Relaxed structures: Pm-3m RuAl(110) on P4/mmm NbIr(110)

4 cells of RuAl(110) on 3 of NbIr(110), with [1-10] along [1-10]; the film is strained by −2.9% and −4.2% in the plane and +2.6% along its normal. The learned potential PET-MAD placed the film on the substrate, for up to three pairs of terminations. DFT then relaxed up to 6 Å on each side of the interface, with the rest of the substrate held and the rest of the film rigid, and the same atoms of each slab alone.

The interface (24 Al, 18 Ir, 18 Nb and 24 Ru atoms), relaxed in r2SCAN+rVV10:
84
Lattice="0 4.0346 0 -11.5709 0 0 0 0 38.4" pbc="T T F"
Nb -11.568 2.021 7.628
Nb -7.711 2.021 7.628
Nb -3.854 2.021 7.628
Ir -9.642 0.002 7.73
Ir -5.785 0.002 7.73
Ir -1.928 0.002 7.73
Nb -11.569 0.004 9.676
Nb -7.712 0.004 9.676
Nb -3.855 0.004 9.676
Ir -9.645 2.019 9.657
Ir -5.788 2.019 9.657
Ir -1.931 2.019 9.657
Ir -9.645 0.002 11.704
Ir -5.788 0.002 11.704
Ir -1.931 0.002 11.704
Nb -7.717 2.021 11.694
Nb -3.86 2.021 11.694
Nb -0.003 2.021 11.694
Nb -7.716 0.003 13.61
Ir -9.69 2.02 13.701
Ir -5.742 2.02 13.701
Nb -3.824 0.003 13.805
Nb -0.037 0.003 13.804
Ir -1.931 2.019 13.764
Nb -7.716 2.02 15.507
Ir -9.579 0.003 15.707
Ir -5.853 0.002 15.707
Nb -3.853 2.02 15.773
Nb -0.007 2.02 15.772
Ir -1.93 0.002 15.911
Ir -9.473 2.02 17.723
Ir -5.959 2.02 17.723
Nb -11.332 0.003 17.812
Nb -7.716 0.003 17.78
Nb -4.099 0.003 17.812
Ir -1.93 2.02 17.878
Ru -9.228 0.003 19.855
Ru -6.205 0.003 19.855
Al -7.717 2.02 19.947
Al -10.676 2.021 20.01
Al -4.757 2.021 20.011
Ru -3.259 0.003 20.054
Ru -0.604 0.003 20.054
Al -1.931 2.021 20.306
Al -7.717 0.003 22.094
Ru -9.154 2.021 22.084
Ru -6.279 2.021 22.084
Al -10.586 0.003 22.172
Al -4.847 0.003 22.173
Ru -3.418 2.021 22.222
Ru -0.444 2.021 22.222
Al -1.931 0.003 22.337
Ru -9.148 0.003 24.315
Ru -6.286 0.003 24.315
Al -10.576 2.021 24.333
Al -7.717 2.021 24.287
Al -4.857 2.021 24.334
Ru -3.401 0.003 24.372
Ru -0.462 0.003 24.372
Al -1.931 2.021 24.35
Al -10.61 0.004 26.488
Al -7.717 0.004 26.488
Al -4.824 0.004 26.488
Al -1.931 0.004 26.488
Ru -9.163 2.021 26.503
Ru -6.27 2.021 26.503
Ru -3.377 2.021 26.503
Ru -0.485 2.021 26.503
Ru -9.163 0.002 28.629
Ru -6.271 0.002 28.629
Ru -3.378 0.002 28.629
Ru -0.485 0.002 28.629
Al -10.609 2.019 28.651
Al -7.716 2.019 28.651
Al -4.824 2.019 28.651
Al -1.931 2.019 28.651
Al -10.608 0.002 30.757
Al -7.715 0.002 30.757
Al -4.822 0.002 30.757
Al -1.929 0.002 30.757
Ru -9.161 2.019 30.792
Ru -6.268 2.019 30.792
Ru -3.376 2.019 30.792
Ru -0.483 2.019 30.792

The strained slab of Pm-3m RuAl(110) alone (24 Al and 24 Ru atoms), relaxed in r2SCAN+rVV10:
48
Lattice="0 4.0346 0 -11.5709 0 0 0 0 24" pbc="T T F"
Ru -9.163 0.005 6.623
Ru -6.27 0.005 6.623
Ru -3.377 0.005 6.623
Ru -0.485 0.005 6.623
Al -10.609 2.022 6.637
Al -7.717 2.022 6.637
Al -4.824 2.022 6.637
Al -1.931 2.022 6.637
Al -10.61 0.004 8.775
Al -7.717 0.004 8.775
Al -4.824 0.004 8.775
Al -1.931 0.004 8.775
Ru -9.163 2.022 8.774
Ru -6.271 2.022 8.774
Ru -3.378 2.022 8.774
Ru -0.485 2.022 8.774
Ru -9.163 0.005 10.915
Ru -6.27 0.005 10.915
Ru -3.378 0.005 10.915
Ru -0.485 0.005 10.915
Al -10.61 2.022 10.921
Al -7.717 2.022 10.921
Al -4.824 2.022 10.921
Al -1.931 2.022 10.921
Al -10.61 0.006 13.068
Al -7.717 0.006 13.068
Al -4.825 0.006 13.068
Al -1.932 0.006 13.068
Ru -9.164 2.024 13.082
Ru -6.271 2.024 13.082
Ru -3.378 2.024 13.082
Ru -0.485 2.024 13.082
Ru -9.164 0.004 15.208
Ru -6.271 0.004 15.208
Ru -3.378 0.004 15.208
Ru -0.486 0.004 15.208
Al -10.61 2.022 15.231
Al -7.717 2.022 15.231
Al -4.824 2.022 15.231
Al -1.931 2.022 15.231
Al -10.608 0.004 17.337
Al -7.715 0.004 17.337
Al -4.823 0.004 17.337
Al -1.93 0.004 17.337
Ru -9.162 2.021 17.372
Ru -6.269 2.021 17.372
Ru -3.376 2.021 17.372
Ru -0.483 2.021 17.372
